Relaxed structures from a DFT study of the reaction SiH3CH3(g) → SiH2CH3* + H* (dissociative adsorption; SiH2CH3 goes to the Sn atom and H to the Ge atom) at neighbouring atoms of two dimers in one row (bare Ge and bare Sn) on clean Ge(001)-2×1

They can include metastable forms and reference structures, such as a clean host or a free molecule. Learned potentials proposed many of the starting structures, and made any amorphous part.

A slab (CGe111H38SiSn), relaxed in r2SCAN+rVV10 with the first 64 atoms held:
152
Lattice="16.001 0 0 0 16.001 0 0 0 27.5" pbc="T T F"
H 2 0.829 6
H 6 0.829 6
H 10.001 0.829 6
H 14.001 0.829 6
H 2 3.171 6
H 6 3.171 6
H 10.001 3.171 6
H 14.001 3.171 6
H 2 4.829 6
H 6 4.829 6
H 10.001 4.829 6
H 14.001 4.829 6
H 2 7.171 6
H 6 7.171 6
H 10.001 7.171 6
H 14.001 7.171 6
H 2 8.83 6
H 6 8.83 6
H 10.001 8.83 6
H 14.001 8.83 6
H 2 11.172 6
H 6 11.172 6
H 10.001 11.172 6
H 14.001 11.172 6
H 2 12.83 6
H 6 12.83 6
H 10.001 12.83 6
H 14.001 12.83 6
H 2 15.172 6
H 6 15.172 6
H 10.001 15.172 6
H 14.001 15.172 6
Ge 2 2 7
Ge 6 2 7
Ge 10.001 2 7
Ge 14.001 2 7
Ge 2 6 7
Ge 6 6 7
Ge 10.001 6 7
Ge 14.001 6 7
Ge 2 10.001 7
Ge 6 10.001 7
Ge 10.001 10.001 7
Ge 14.001 10.001 7
Ge 2 14.001 7
Ge 6 14.001 7
Ge 10.001 14.001 7
Ge 14.001 14.001 7
Ge 0 2 8.414
Ge 4 2 8.414
Ge 8.001 2 8.414
Ge 12.001 2 8.414
Ge 0 6 8.414
Ge 4 6 8.414
Ge 8.001 6 8.414
Ge 12.001 6 8.414
Ge 0 10.001 8.414
Ge 4 10.001 8.414
Ge 8.001 10.001 8.414
Ge 12.001 10.001 8.414
Ge 0 14.001 8.414
Ge 4 14.001 8.414
Ge 8.001 14.001 8.414
Ge 12.001 14.001 8.414
Ge 4.061 0.002 9.82
Ge 7.993 -0.001 9.829
Ge 12.058 -0.001 9.827
Ge 15.989 0.002 9.822
Ge 4.012 4.001 9.825
Ge 7.936 4.001 9.826
Ge 12.015 3.995 9.817
Ge 15.938 4.001 9.824
Ge 4.06 7.998 9.821
Ge 7.99 8.002 9.828
Ge 12.056 8.002 9.824
Ge 15.987 8 9.822
Ge 4.019 12 9.828
Ge 7.941 12 9.829
Ge 12.016 12.003 9.818
Ge 15.94 12.001 9.822
Ge 2.032 0.002 11.143
Ge 1.967 4.004 11.148
Ge 9.976 3.99 11.136
Ge 2.031 8 11.144
Ge 1.97 11.999 11.145
Ge 9.98 11.998 11.144
Ge 10.031 8.011 11.159
Ge 10.033 15.983 11.165
Ge 6.027 0.007 11.321
Ge 14.032 0.004 11.322
Ge 5.966 4.008 11.333
Ge 13.967 3.998 11.323
Ge 6.024 7.997 11.323
Ge 14.028 7.998 11.319
Ge 5.974 11.998 11.34
Ge 13.97 12.004 11.32
Ge 1.999 2.002 12.535
Ge 9.999 1.995 12.54
Ge 1.995 6.005 12.541
Ge 10 5.986 12.514
Ge 1.993 9.998 12.537
Ge 9.994 10.023 12.548
Ge 2 14.002 12.531
Ge 9.998 13.974 12.557
Ge 5.997 2.006 12.788
Ge 13.998 2 12.786
Ge 5.999 6.006 12.8
Ge 13.982 5.996 12.778
Ge 5.997 9.984 12.791
Ge 13.988 10.001 12.768
Ge 5.997 14.016 12.783
Ge 14.004 14.007 12.778
Ge 3.912 1.878 14.129
Ge 11.915 1.875 14.131
Ge 0.082 2.127 14.125
Ge 8.077 2.161 14.134
Ge 0.062 5.863 14.116
Ge 8.116 5.856 14.089
Ge 3.906 6.139 14.144
Ge 11.901 6.14 14.12
Ge 3.905 9.874 14.132
Ge 11.921 9.868 14.125
Ge 0.062 10.141 14.11
Ge 8.09 10.091 14.108
Ge 0.085 13.874 14.121
Ge 8.069 13.926 14.133
Ge 3.914 14.139 14.125
Ge 11.932 14.127 14.129
Ge 0.984 0 14.915
Ge 8.989 0.043 14.891
Ge 3.01 4.005 14.919
Ge 11.015 4.006 14.907
Ge 0.921 8.003 14.895
Ge 3.014 12.01 14.911
Ge 8.964 7.974 15.001
Ge 11.106 11.999 14.968
Ge 3.375 0.005 15.741
Ge 11.373 0.002 15.732
Ge 0.616 4.001 15.733
Ge 8.631 4.02 15.728
Ge 3.297 8.013 15.732
H 6.057 7.984 15.691
Ge 0.619 12.001 15.731
Ge 11.414 8 15.771
Sn 8.562 11.996 15.987
H 8.205 7.984 16.778
Si 6.672 7.996 17.033
H 6.517 5.588 17.519
H 6.446 9.299 17.701
C 6.275 6.504 18.059
H 5.207 6.505 18.289
H 6.833 6.509 18.997

A slab (CGe111H38SiSn), relaxed in r2SCAN+rVV10 with the first 64 atoms held:
152
Lattice="16.001 0 0 0 16.001 0 0 0 27.5" pbc="T T F"
H 2 0.829 6
H 6 0.829 6
H 10.001 0.829 6
H 14.001 0.829 6
H 2 3.171 6
H 6 3.171 6
H 10.001 3.171 6
H 14.001 3.171 6
H 2 4.829 6
H 6 4.829 6
H 10.001 4.829 6
H 14.001 4.829 6
H 2 7.171 6
H 6 7.171 6
H 10.001 7.171 6
H 14.001 7.171 6
H 2 8.83 6
H 6 8.83 6
H 10.001 8.83 6
H 14.001 8.83 6
H 2 11.172 6
H 6 11.172 6
H 10.001 11.172 6
H 14.001 11.172 6
H 2 12.83 6
H 6 12.83 6
H 10.001 12.83 6
H 14.001 12.83 6
H 2 15.172 6
H 6 15.172 6
H 10.001 15.172 6
H 14.001 15.172 6
Ge 2 2 7
Ge 6 2 7
Ge 10.001 2 7
Ge 14.001 2 7
Ge 2 6 7
Ge 6 6 7
Ge 10.001 6 7
Ge 14.001 6 7
Ge 2 10.001 7
Ge 6 10.001 7
Ge 10.001 10.001 7
Ge 14.001 10.001 7
Ge 2 14.001 7
Ge 6 14.001 7
Ge 10.001 14.001 7
Ge 14.001 14.001 7
Ge 0 2 8.414
Ge 4 2 8.414
Ge 8.001 2 8.414
Ge 12.001 2 8.414
Ge 0 6 8.414
Ge 4 6 8.414
Ge 8.001 6 8.414
Ge 12.001 6 8.414
Ge 0 10.001 8.414
Ge 4 10.001 8.414
Ge 8.001 10.001 8.414
Ge 12.001 10.001 8.414
Ge 0 14.001 8.414
Ge 4 14.001 8.414
Ge 8.001 14.001 8.414
Ge 12.001 14.001 8.414
Ge 4.062 0.002 9.819
Ge 7.992 -0.002 9.828
Ge 15.988 0.002 9.822
Ge 4.011 4 9.824
Ge 7.936 4.001 9.824
Ge 12.014 3.998 9.821
Ge 15.934 4.001 9.823
Ge 4.062 7.998 9.82
Ge 7.992 8.002 9.828
Ge 12.055 8.001 9.828
Ge 15.987 7.999 9.823
Ge 4.017 12.001 9.826
Ge 7.941 12.001 9.826
Ge 12.015 12.002 9.821
Ge 15.937 12.001 9.821
Ge 12.06 15.999 9.826
Ge 2.033 0 11.142
Ge 1.965 4 11.143
Ge 9.972 3.996 11.14
Ge 2.032 8 11.142
Ge 1.968 12 11.14
Ge 9.977 11.994 11.145
Ge 10.031 8.009 11.167
Ge 10.034 15.981 11.163
Ge 6.026 0.006 11.32
Ge 14.031 0.004 11.324
Ge 5.966 4.005 11.328
Ge 13.967 4.002 11.329
Ge 6.026 7.996 11.32
Ge 14.029 7.997 11.322
Ge 5.973 12.002 11.334
Ge 13.971 12.001 11.324
Ge 1.997 1.999 12.533
Ge 10 1.995 12.534
Ge 1.994 6 12.533
Ge 9.988 5.988 12.532
Ge 1.994 10.001 12.53
Ge 1.999 14 12.529
Ge 9.987 10.021 12.556
Ge 9.997 13.972 12.557
Ge 5.994 2.004 12.783
Ge 13.997 2.002 12.787
Ge 6 6.002 12.793
Ge 13.985 6.002 12.79
Ge 5.995 9.989 12.779
Ge 13.993 9.997 12.775
Ge 5.995 14.016 12.782
Ge 14.004 14.006 12.779
Ge 3.911 1.878 14.127
Ge 11.912 1.878 14.13
Ge 0.081 2.13 14.126
Ge 8.076 2.154 14.123
Ge 0.075 5.87 14.123
Ge 8.097 5.854 14.111
Ge 3.911 6.136 14.128
Ge 11.898 6.144 14.131
Ge 3.911 9.879 14.118
Ge 11.921 9.868 14.127
Ge 0.076 10.134 14.117
Ge 8.072 10.1 14.113
Ge 0.084 13.873 14.12
Ge 8.066 13.923 14.131
Ge 3.912 14.14 14.123
Ge 11.931 14.127 14.13
Ge 0.982 0.001 14.911
Ge 8.987 0.04 14.887
Ge 3.009 4.007 14.914
Ge 11.012 4.008 14.913
Ge 0.966 8.003 14.907
Ge 3.013 12.009 14.907
Ge 8.931 7.982 14.998
Ge 11.105 12 14.971
Ge 3.372 0.005 15.739
Ge 11.37 0.004 15.731
Ge 0.617 4.002 15.737
Ge 8.622 3.999 15.732
Ge 3.355 8.012 15.724
Ge 0.619 12.002 15.732
Ge 11.382 8.009 15.764
Sn 8.557 11.999 15.989
H 8.021 8.167 16.685
H 6.235 5.773 17.1
H 5.468 7.143 17.921
C 6.303 6.441 17.961
H 9.106 6.436 17.977
Si 7.929 7.329 17.974
H 6.205 5.836 18.865
H 8.049 8.35 19.042

A slab (CGe111H38SiSn), relaxed in r2SCAN+rVV10 with the first 64 atoms held:
152
Lattice="16.001 0 0 0 16.001 0 0 0 27.5" pbc="T T F"
H 2 0.829 6
H 6 0.829 6
H 10.001 0.829 6
H 14.001 0.829 6
H 2 3.171 6
H 6 3.171 6
H 10.001 3.171 6
H 14.001 3.171 6
H 2 4.829 6
H 6 4.829 6
H 10.001 4.829 6
H 14.001 4.829 6
H 2 7.171 6
H 6 7.171 6
H 10.001 7.171 6
H 14.001 7.171 6
H 2 8.83 6
H 6 8.83 6
H 10.001 8.83 6
H 14.001 8.83 6
H 2 11.172 6
H 6 11.172 6
H 10.001 11.172 6
H 14.001 11.172 6
H 2 12.83 6
H 6 12.83 6
H 10.001 12.83 6
H 14.001 12.83 6
H 2 15.172 6
H 6 15.172 6
H 10.001 15.172 6
H 14.001 15.172 6
Ge 2 2 7
Ge 6 2 7
Ge 10.001 2 7
Ge 14.001 2 7
Ge 2 6 7
Ge 6 6 7
Ge 10.001 6 7
Ge 14.001 6 7
Ge 2 10.001 7
Ge 6 10.001 7
Ge 10.001 10.001 7
Ge 14.001 10.001 7
Ge 2 14.001 7
Ge 6 14.001 7
Ge 10.001 14.001 7
Ge 14.001 14.001 7
Ge 0 2 8.414
Ge 4 2 8.414
Ge 8.001 2 8.414
Ge 12.001 2 8.414
Ge 0 6 8.414
Ge 4 6 8.414
Ge 8.001 6 8.414
Ge 12.001 6 8.414
Ge 0 10.001 8.414
Ge 4 10.001 8.414
Ge 8.001 10.001 8.414
Ge 12.001 10.001 8.414
Ge 0 14.001 8.414
Ge 4 14.001 8.414
Ge 8.001 14.001 8.414
Ge 12.001 14.001 8.414
Ge 4.062 0.003 9.819
Ge 7.993 -0.001 9.828
Ge 12.06 0 9.826
Ge 15.988 0.002 9.822
Ge 4.01 4 9.822
Ge 7.936 4 9.823
Ge 12.016 3.996 9.82
Ge 15.935 4 9.822
Ge 4.062 7.999 9.82
Ge 7.992 8.003 9.829
Ge 12.055 8.003 9.828
Ge 15.987 8 9.823
Ge 4.018 12 9.827
Ge 7.941 12 9.827
Ge 12.014 12 9.823
Ge 15.937 12 9.822
Ge 2.033 0.002 11.141
Ge 1.964 4 11.142
Ge 9.973 3.992 11.135
Ge 2.032 8.001 11.142
Ge 1.968 12.001 11.141
Ge 9.976 11.991 11.149
Ge 10.031 8.015 11.167
Ge 10.035 15.986 11.163
Ge 6.026 0.009 11.318
Ge 14.031 0.004 11.324
Ge 5.965 4.003 11.325
Ge 13.968 4 11.327
Ge 6.027 7.999 11.321
Ge 14.029 7.997 11.322
Ge 5.974 12 11.336
Ge 13.97 11.999 11.326
Ge 1.997 2.001 12.533
Ge 9.996 1.998 12.541
Ge 1.995 6.001 12.531
Ge 9.996 5.987 12.517
Ge 1.995 10.001 12.533
Ge 1.999 14.002 12.529
Ge 9.98 10.022 12.57
Ge 10.002 13.975 12.55
Ge 5.996 2.006 12.786
Ge 13.996 2.001 12.788
Ge 5.998 6.002 12.784
Ge 13.989 5.999 12.785
Ge 5.998 9.989 12.788
Ge 13.992 9.994 12.779
Ge 5.992 14.019 12.777
Ge 14.003 14.006 12.778
Ge 3.911 1.872 14.126
Ge 11.912 1.878 14.134
Ge 0.081 2.129 14.126
Ge 8.072 2.171 14.138
Ge 0.077 5.867 14.121
Ge 8.101 5.853 14.085
Ge 3.911 6.127 14.123
Ge 11.902 6.134 14.121
Ge 3.912 9.87 14.125
Ge 11.92 9.861 14.136
Ge 0.076 10.13 14.12
Ge 8.068 10.1 14.142
Ge 0.084 13.873 14.119
Ge 8.069 13.943 14.112
Ge 3.912 14.135 14.122
Ge 11.931 14.126 14.128
Ge 0.982 0 14.911
Ge 8.987 0.054 14.886
Ge 3.009 4 14.912
Ge 11.005 4.007 14.913
Ge 0.97 7.999 14.909
Ge 3.014 12.003 14.907
Ge 8.935 7.968 14.991
Ge 11.109 11.998 14.974
Ge 3.373 0.001 15.738
Ge 11.369 0.001 15.732
Ge 0.618 4 15.738
Ge 8.614 4.033 15.738
Ge 3.36 7.997 15.728
Ge 0.619 12.001 15.73
Ge 11.384 7.988 15.76
Sn 8.562 12.044 15.983
H 8.025 7.725 16.676
H 6.153 9.941 17.362
Si 7.993 8.446 18.033
H 9.125 9.398 18.032
H 5.532 8.516 18.206
C 6.333 9.256 18.194
H 8.233 7.357 19.008
H 6.289 9.833 19.12

A slab (CGe111H40SiSn), relaxed in r2SCAN+rVV10 with the first 64 atoms held:
154
Lattice="16.001 0 0 0 16.001 0 0 0 27.5" pbc="T T F"
H 2 0.829 6
H 6 0.829 6
H 10.001 0.829 6
H 14.001 0.829 6
H 2 3.171 6
H 6 3.171 6
H 10.001 3.171 6
H 14.001 3.171 6
H 2 4.829 6
H 6 4.829 6
H 10.001 4.829 6
H 14.001 4.829 6
H 2 7.171 6
H 6 7.171 6
H 10.001 7.171 6
H 14.001 7.171 6
H 2 8.83 6
H 6 8.83 6
H 10.001 8.83 6
H 14.001 8.83 6
H 2 11.172 6
H 6 11.172 6
H 10.001 11.172 6
H 14.001 11.172 6
H 2 12.83 6
H 6 12.83 6
H 10.001 12.83 6
H 14.001 12.83 6
H 2 15.172 6
H 6 15.172 6
H 10.001 15.172 6
H 14.001 15.172 6
Ge 2 2 7
Ge 6 2 7
Ge 10.001 2 7
Ge 14.001 2 7
Ge 2 6 7
Ge 6 6 7
Ge 10.001 6 7
Ge 14.001 6 7
Ge 2 10.001 7
Ge 6 10.001 7
Ge 10.001 10.001 7
Ge 14.001 10.001 7
Ge 2 14.001 7
Ge 6 14.001 7
Ge 10.001 14.001 7
Ge 14.001 14.001 7
Ge 0 2 8.414
Ge 4 2 8.414
Ge 8.001 2 8.414
Ge 12.001 2 8.414
Ge 0 6 8.414
Ge 4 6 8.414
Ge 8.001 6 8.414
Ge 12.001 6 8.414
Ge 0 10.001 8.414
Ge 4 10.001 8.414
Ge 8.001 10.001 8.414
Ge 12.001 10.001 8.414
Ge 0 14.001 8.414
Ge 4 14.001 8.414
Ge 8.001 14.001 8.414
Ge 12.001 14.001 8.414
Ge 4.055 0.004 9.817
Ge 7.992 0.003 9.824
Ge 12.057 0.002 9.827
Ge 15.982 0.001 9.826
Ge 4.017 4.001 9.826
Ge 7.941 3.999 9.825
Ge 12.014 3.995 9.822
Ge 15.942 3.999 9.821
Ge 4.058 7.998 9.821
Ge 7.985 8 9.822
Ge 12.046 8.001 9.824
Ge 15.985 8 9.825
Ge 4.019 12 9.827
Ge 7.955 12.001 9.824
Ge 12.02 12.001 9.822
Ge 15.939 12.002 9.823
Ge 2.028 0.002 11.142
Ge 1.97 4.001 11.145
Ge 9.974 3.995 11.145
Ge 2.03 8 11.146
Ge 1.97 12 11.143
Ge 9.985 11.992 11.15
Ge 10.019 8.009 11.154
Ge 10.029 15.985 11.159
Ge 6.023 0.015 11.31
Ge 5.974 4.01 11.333
Ge 13.974 3.994 11.322
Ge 6.024 7.989 11.32
Ge 14.019 8.004 11.319
Ge 5.987 11.997 11.325
Ge 13.975 12.007 11.331
Ge 14.025 15.997 11.333
Ge 2 2.001 12.534
Ge 10.001 1.993 12.548
Ge 2 6 12.537
Ge 9.965 5.991 12.51
Ge 1.996 10.001 12.535
Ge 9.996 10.007 12.531
Ge 1.997 14.002 12.53
Ge 10.042 13.986 12.53
Ge 5.995 2.006 12.787
Ge 14.004 2 12.792
Ge 6.018 6.001 12.806
Ge 14.015 5.998 12.772
Ge 5.993 9.989 12.774
Ge 14.002 9.997 12.782
Ge 5.982 14.019 12.757
Ge 13.988 14.006 12.802
Ge 8.083 14.046 14.047
Ge 3.912 1.876 14.129
Ge 11.922 1.86 14.145
Ge 0.089 2.128 14.131
Ge 8.069 2.182 14.147
Ge 0.088 5.871 14.133
Ge 8.125 5.897 14.118
Ge 11.904 6.023 14.064
Ge 3.919 6.135 14.128
Ge 3.914 9.87 14.121
Ge 8.095 9.96 14.067
Ge 11.892 10.003 14.074
Ge 0.083 10.132 14.131
Ge 0.085 13.87 14.125
Ge 3.912 14.137 14.118
Ge 11.892 14.096 14.128
Ge 9.035 0.1 14.913
Ge 3.014 4.008 14.917
Ge 10.957 3.954 14.941
Ge 0.984 8.003 14.919
Ge 3.024 12.003 14.913
Ge 0.989 15.997 14.915
Ge 8.713 7.95 15.303
Ge 11.208 8.006 15.328
Ge 11.417 12.03 15.365
Sn 8.753 12.011 15.576
Ge 3.382 0.001 15.739
Ge 0.622 3.998 15.746
Ge 8.575 4.041 15.747
Ge 3.377 8.005 15.74
Ge 0.628 12.004 15.744
Ge 11.413 15.981 15.74
H 8.214 7.991 16.76
H 11.765 7.974 16.761
H 12.076 11.989 16.756
H 5.384 12.909 16.968
H 5.401 11.14 17.085
C 5.699 12.065 17.586
Si 7.554 12.101 17.854
H 5.17 12.124 18.54
H 7.963 13.355 18.541
H 7.994 10.948 18.682

A slab (CGe111H38SiSn), relaxed in r2SCAN+rVV10 with the first 64 atoms held:
152
Lattice="16.001 0 0 0 16.001 0 0 0 27.5" pbc="T T F"
H 2 0.829 6
H 6 0.829 6
H 10.001 0.829 6
H 14.001 0.829 6
H 2 3.171 6
H 6 3.171 6
H 10.001 3.171 6
H 14.001 3.171 6
H 2 4.829 6
H 6 4.829 6
H 10.001 4.829 6
H 14.001 4.829 6
H 2 7.171 6
H 6 7.171 6
H 10.001 7.171 6
H 14.001 7.171 6
H 2 8.83 6
H 6 8.83 6
H 10.001 8.83 6
H 14.001 8.83 6
H 2 11.172 6
H 6 11.172 6
H 10.001 11.172 6
H 14.001 11.172 6
H 2 12.83 6
H 6 12.83 6
H 10.001 12.83 6
H 14.001 12.83 6
H 2 15.172 6
H 6 15.172 6
H 10.001 15.172 6
H 14.001 15.172 6
Ge 2 2 7
Ge 6 2 7
Ge 10.001 2 7
Ge 14.001 2 7
Ge 2 6 7
Ge 6 6 7
Ge 10.001 6 7
Ge 14.001 6 7
Ge 2 10.001 7
Ge 6 10.001 7
Ge 10.001 10.001 7
Ge 14.001 10.001 7
Ge 2 14.001 7
Ge 6 14.001 7
Ge 10.001 14.001 7
Ge 14.001 14.001 7
Ge 0 2 8.414
Ge 4 2 8.414
Ge 8.001 2 8.414
Ge 12.001 2 8.414
Ge 0 6 8.414
Ge 4 6 8.414
Ge 8.001 6 8.414
Ge 12.001 6 8.414
Ge 0 10.001 8.414
Ge 4 10.001 8.414
Ge 8.001 10.001 8.414
Ge 12.001 10.001 8.414
Ge 0 14.001 8.414
Ge 4 14.001 8.414
Ge 8.001 14.001 8.414
Ge 12.001 14.001 8.414
Ge 4.055 0.004 9.816
Ge 7.991 0.002 9.824
Ge 12.056 0.001 9.827
Ge 15.983 0.002 9.824
Ge 4.016 4 9.825
Ge 7.939 4 9.824
Ge 12.015 3.996 9.821
Ge 15.943 3.999 9.82
Ge 4.06 7.998 9.82
Ge 7.987 8.001 9.826
Ge 12.046 8.002 9.827
Ge 15.985 8 9.823
Ge 4.02 12.001 9.826
Ge 7.956 11.999 9.829
Ge 12.018 12 9.826
Ge 15.939 12.002 9.821
Ge 2.028 0.003 11.141
Ge 1.97 4 11.144
Ge 9.975 3.996 11.142
Ge 2.029 7.999 11.142
Ge 1.97 12.001 11.14
Ge 10.022 8.004 11.166
Ge 9.988 11.984 11.165
Ge 10.029 15.986 11.159
Ge 6.021 0.017 11.31
Ge 14.027 0.001 11.329
Ge 5.971 4.009 11.331
Ge 13.975 3.995 11.319
Ge 6.023 7.989 11.322
Ge 14.021 8.002 11.319
Ge 5.984 11.999 11.326
Ge 13.976 12.01 11.329
Ge 2 2 12.534
Ge 10 1.997 12.541
Ge 2.001 6 12.534
Ge 9.957 5.989 12.52
Ge 1.994 10.001 12.529
Ge 1.996 14.003 12.527
Ge 10.03 13.982 12.538
Ge 9.972 9.996 12.56
Ge 5.996 2.007 12.787
Ge 14.004 2.002 12.789
Ge 6.014 5.998 12.804
Ge 14.015 5.997 12.77
Ge 5.984 9.992 12.775
Ge 14.008 9.998 12.778
Ge 5.977 14.021 12.757
Ge 13.992 14.011 12.797
Ge 3.913 1.876 14.129
Ge 11.919 1.873 14.134
Ge 0.088 2.128 14.129
Ge 8.072 2.184 14.14
Ge 0.088 5.87 14.129
Ge 8.112 5.889 14.12
Ge 11.912 6.043 14.072
Ge 3.918 6.134 14.126
Ge 3.906 9.871 14.116
Ge 8.065 9.957 14.093
Ge 11.915 10.007 14.09
Ge 0.085 10.133 14.126
Ge 0.085 13.873 14.123
Ge 8.07 14.046 14.061
Ge 3.907 14.138 14.116
Ge 11.904 14.116 14.126
Ge 9.035 0.101 14.909
Ge 3.013 4.007 14.916
Ge 10.966 3.97 14.93
Ge 0.983 8.002 14.914
Ge 3.018 12.004 14.909
Ge 0.988 15.999 14.915
Ge 8.699 7.94 15.304
Ge 11.22 8.013 15.368
Ge 11.444 12.042 15.377
Sn 8.759 12.011 15.584
Ge 3.381 0.001 15.74
Ge 0.621 3.999 15.743
Ge 8.582 4.037 15.748
Ge 3.376 8.006 15.737
Ge 0.623 12.005 15.742
Ge 11.413 15.999 15.731
H 8.185 7.97 16.756
H 5.364 12.886 16.909
H 5.401 11.116 17.008
C 5.672 12.038 17.527
Si 7.519 12.098 17.843
H 5.115 12.08 18.466
H 7.894 13.357 18.539
H 7.949 10.95 18.683
